Relaxed structures: TiN(001) on Li2SiO3(100) (lithium metasilicate structure)

The metal film is strained to fit the substrate, and the learned potential PET-MAD placed it. DFT then relaxed the substrate's upper half and the film's two nearest planes, with the rest of the film rigid.

The strained film alone (44 N and 44 Ti atoms), relaxed in r2SCAN+rVV10:
88
Lattice="-5.3394 4.6505 0 -10.6788 -9.3009 0 0 0 27.3101" pbc="T T F"
N -11.458 -5.065 15.343
N -8.06 -2.948 15.343
N -4.661 -0.831 15.347
N -11.937 -8.019 15.379
N -8.558 -5.89 15.394
N -14.353 -4.234 15.381
N -5.161 -3.775 15.389
N -10.956 -2.12 15.388
N -7.56 -0.007 15.392
N -4.179 2.122 15.374
N -7.104 2.989 15.382
Ti -10.297 -6.863 15.536
Ti -13.151 -6.15 15.544
Ti -6.911 -4.751 15.53
Ti -9.756 -4.006 15.545
Ti -12.6 -3.268 15.525
Ti -3.516 -2.63 15.526
Ti -6.363 -1.888 15.546
Ti -9.206 -1.144 15.53
Ti -2.968 0.257 15.543
Ti -5.82 0.967 15.54
Ti -5.388 4.027 15.524
Ti -11.89 -8.098 17.549
N -10.251 -6.951 17.524
N -13.154 -6.13 17.53
Ti -11.485 -5.02 17.536
N -6.853 -4.843 17.525
Ti -14.378 -4.198 17.54
N -9.757 -4.01 17.534
Ti -5.119 -3.842 17.547
N -12.665 -3.164 17.527
Ti -8.059 -2.948 17.536
N -3.452 -2.734 17.528
Ti -10.999 -2.055 17.546
N -6.361 -1.887 17.535
N -9.264 -1.053 17.525
Ti -4.633 -0.876 17.537
N -2.963 0.233 17.53
N -5.865 1.053 17.525
Ti -4.227 2.202 17.548
Ti -7.076 2.949 17.54
N -5.389 4.027 17.531
Ti -8.501 -5.977 17.552
Ti -7.615 0.079 17.552
N -11.942 -8.022 19.658
Ti -10.243 -6.965 19.658
Ti -13.155 -6.119 19.658
N -8.544 -5.908 19.658
N -11.457 -5.063 19.658
Ti -6.845 -4.851 19.658
N -14.369 -4.217 19.658
Ti -9.758 -4.006 19.658
N -5.146 -3.794 19.658
Ti -12.67 -3.16 19.658
N -8.059 -2.949 19.658
Ti -3.447 -2.737 19.658
N -10.971 -2.103 19.658
Ti -6.36 -1.892 19.658
Ti -9.272 -1.046 19.658
N -4.661 -0.835 19.658
N -7.573 0.011 19.658
Ti -2.962 0.222 19.658
Ti -5.874 1.068 19.658
N -4.176 2.125 19.658
N -7.088 2.97 19.658
Ti -5.389 4.027 19.658
Ti -11.942 -8.022 21.771
N -10.243 -6.965 21.771
N -13.155 -6.119 21.771
Ti -8.544 -5.908 21.771
Ti -11.457 -5.063 21.771
N -6.845 -4.851 21.771
Ti -14.369 -4.217 21.771
N -9.758 -4.006 21.771
Ti -5.146 -3.794 21.771
N -12.67 -3.16 21.771
Ti -8.059 -2.949 21.771
N -3.447 -2.737 21.771
Ti -10.971 -2.103 21.771
N -6.36 -1.892 21.771
N -9.272 -1.046 21.771
Ti -4.661 -0.835 21.771
Ti -7.573 0.011 21.771
N -2.962 0.222 21.771
N -5.874 1.068 21.771
Ti -4.175 2.125 21.771
Ti -7.088 2.97 21.771
N -5.389 4.027 21.771

The substrate's slab alone (32 Li, 48 O and 16 Si atoms), relaxed in r2SCAN+rVV10:
96
Lattice="-5.3394 4.6505 0 -10.6788 -9.3009 0 0 0 27.3101" pbc="T T F"
Li -9.877 -6.996 5.5
Li -11.48 -4.67 5.5
Li -6.14 -4.67 5.5
Li -9.877 -2.345 5.5
Li -4.538 -2.345 5.5
Li -6.14 -0.02 5.5
Li -0.801 -0.02 5.5
Li -4.538 2.305 5.5
O -11.666 -6.538 5.651
O -15.03 -4.212 5.651
O -9.691 -4.212 5.651
O -11.666 -1.887 5.651
O -6.327 -1.887 5.651
O -9.691 0.438 5.651
O -4.352 0.438 5.651
O -6.327 2.763 5.651
Si -12.421 -6.943 6.989
O -13.973 -6.275 6.983
O -8.633 -6.275 6.983
Si -14.276 -4.618 6.988
Si -8.936 -4.618 6.988
O -12.724 -3.95 6.983
O -7.385 -3.95 6.983
Si -12.421 -2.292 6.989
Si -7.082 -2.292 6.989
O -8.633 -1.625 6.983
O -3.294 -1.625 6.983
Si -8.936 0.033 6.988
Si -3.597 0.033 6.988
O -7.385 0.701 6.983
O -2.046 0.701 6.983
Si -7.082 2.358 6.989
O -11.69 -6.565 8.359
O -15.007 -4.24 8.359
O -9.667 -4.24 8.359
O -11.69 -1.914 8.359
O -6.351 -1.914 8.359
O -9.667 0.411 8.359
O -4.328 0.411 8.359
O -6.351 2.736 8.359
Li -9.841 -6.97 8.622
Li -11.517 -4.645 8.622
Li -6.178 -4.645 8.622
Li -9.841 -2.32 8.622
Li -4.501 -2.32 8.622
Li -6.178 0.006 8.622
Li -0.838 0.005 8.622
Li -4.501 2.331 8.622
Li -12.514 -6.966 10.038
Li -14.182 -4.641 10.038
Li -8.843 -4.641 10.038
Li -12.514 -2.316 10.038
Li -7.175 -2.316 10.038
Li -8.843 0.009 10.038
Li -3.503 0.009 10.038
Li -7.175 2.335 10.038
O -9.036 -6.566 10.306
O -12.32 -4.241 10.306
O -6.98 -4.241 10.306
O -9.036 -1.916 10.306
O -3.697 -1.916 10.306
O -6.98 0.409 10.306
O -1.641 0.409 10.306
O -3.697 2.734 10.306
O -10.051 -8.601 11.694
Si -9.755 -6.943 11.683
O -11.306 -6.276 11.694
Si -11.602 -4.618 11.683
Si -6.263 -4.618 11.683
O -10.051 -3.951 11.694
O -4.712 -3.951 11.694
Si -9.755 -2.293 11.683
Si -4.416 -2.293 11.683
O -11.306 -1.626 11.694
O -5.967 -1.626 11.694
Si -6.263 0.033 11.683
Si -0.923 0.033 11.683
O -4.712 0.7 11.694
Si -4.416 2.358 11.683
O -5.966 3.025 11.694
O -8.995 -6.534 13.017
O -12.363 -4.209 13.017
O -7.023 -4.209 13.017
O -8.995 -1.884 13.017
O -3.656 -1.884 13.017
O -7.023 0.441 13.017
O -1.684 0.441 13.017
O -3.656 2.767 13.017
Li -12.548 -6.993 13.17
Li -14.149 -4.668 13.17
Li -8.81 -4.668 13.17
Li -12.548 -2.343 13.17
Li -7.208 -2.343 13.17
Li -8.81 -0.018 13.17
Li -3.47 -0.018 13.17
Li -7.209 2.308 13.17

The strained film alone (44 N and 44 Ti atoms), relaxed in r2SCAN+rVV10:
88
Lattice="-5.3394 4.6505 0 -10.6788 -9.3009 0 0 0 27.3101" pbc="T T F"
N -11.672 -7.365 15.396
N -8.274 -5.252 15.396
N -11.187 -4.406 15.396
N -14.099 -3.56 15.396
N -4.876 -3.138 15.396
N -7.789 -2.292 15.396
N -10.701 -1.447 15.396
N -1.478 -1.024 15.396
N -4.391 -0.178 15.396
N -7.303 0.667 15.396
N -3.905 2.781 15.396
Ti -9.973 -6.308 15.558
Ti -12.885 -5.463 15.558
Ti -15.798 -4.617 15.558
Ti -6.575 -4.194 15.558
Ti -9.488 -3.349 15.558
Ti -12.4 -2.503 15.558
Ti -3.177 -2.081 15.558
Ti -6.09 -1.235 15.558
Ti -9.002 -0.39 15.558
Ti -2.692 0.879 15.558
Ti -5.604 1.724 15.558
N -9.973 -6.309 17.549
N -12.885 -5.463 17.549
N -15.798 -4.618 17.549
N -6.575 -4.195 17.549
N -9.488 -3.349 17.549
N -12.4 -2.504 17.549
N -3.177 -2.081 17.549
N -6.09 -1.236 17.549
N -9.002 -0.39 17.549
N -2.692 0.878 17.549
N -5.604 1.724 17.549
Ti -11.672 -7.365 17.566
Ti -8.274 -5.252 17.566
Ti -11.187 -4.406 17.566
Ti -14.099 -3.56 17.566
Ti -4.876 -3.138 17.566
Ti -7.789 -2.292 17.566
Ti -10.701 -1.447 17.566
Ti -1.478 -1.024 17.566
Ti -4.391 -0.178 17.566
Ti -7.303 0.667 17.566
Ti -3.906 2.781 17.566
N -11.672 -7.366 19.677
Ti -9.973 -6.309 19.677
Ti -12.885 -5.463 19.677
N -8.274 -5.252 19.677
Ti -15.798 -4.618 19.677
N -11.186 -4.406 19.677
Ti -6.575 -4.195 19.677
N -14.099 -3.561 19.677
Ti -9.488 -3.349 19.677
N -4.876 -3.138 19.677
Ti -12.4 -2.504 19.677
N -7.789 -2.293 19.677
Ti -3.177 -2.081 19.677
N -10.701 -1.447 19.677
Ti -6.09 -1.236 19.677
N -1.478 -1.024 19.677
Ti -9.002 -0.39 19.677
N -4.391 -0.179 19.677
N -7.303 0.667 19.677
Ti -2.692 0.878 19.677
Ti -5.604 1.724 19.677
N -3.905 2.781 19.677
Ti -11.672 -7.366 21.79
N -9.973 -6.309 21.79
N -12.885 -5.463 21.79
Ti -8.274 -5.252 21.79
N -15.798 -4.618 21.79
Ti -11.186 -4.406 21.79
N -6.575 -4.195 21.79
Ti -14.099 -3.561 21.79
N -9.488 -3.349 21.79
Ti -4.876 -3.138 21.79
N -12.4 -2.504 21.79
Ti -7.789 -2.293 21.79
N -3.177 -2.081 21.79
Ti -10.701 -1.447 21.79
N -6.09 -1.236 21.79
Ti -1.478 -1.024 21.79
N -9.002 -0.39 21.79
Ti -4.391 -0.179 21.79
Ti -7.303 0.667 21.79
N -2.692 0.878 21.79
N -5.604 1.724 21.79
Ti -3.905 2.781 21.79
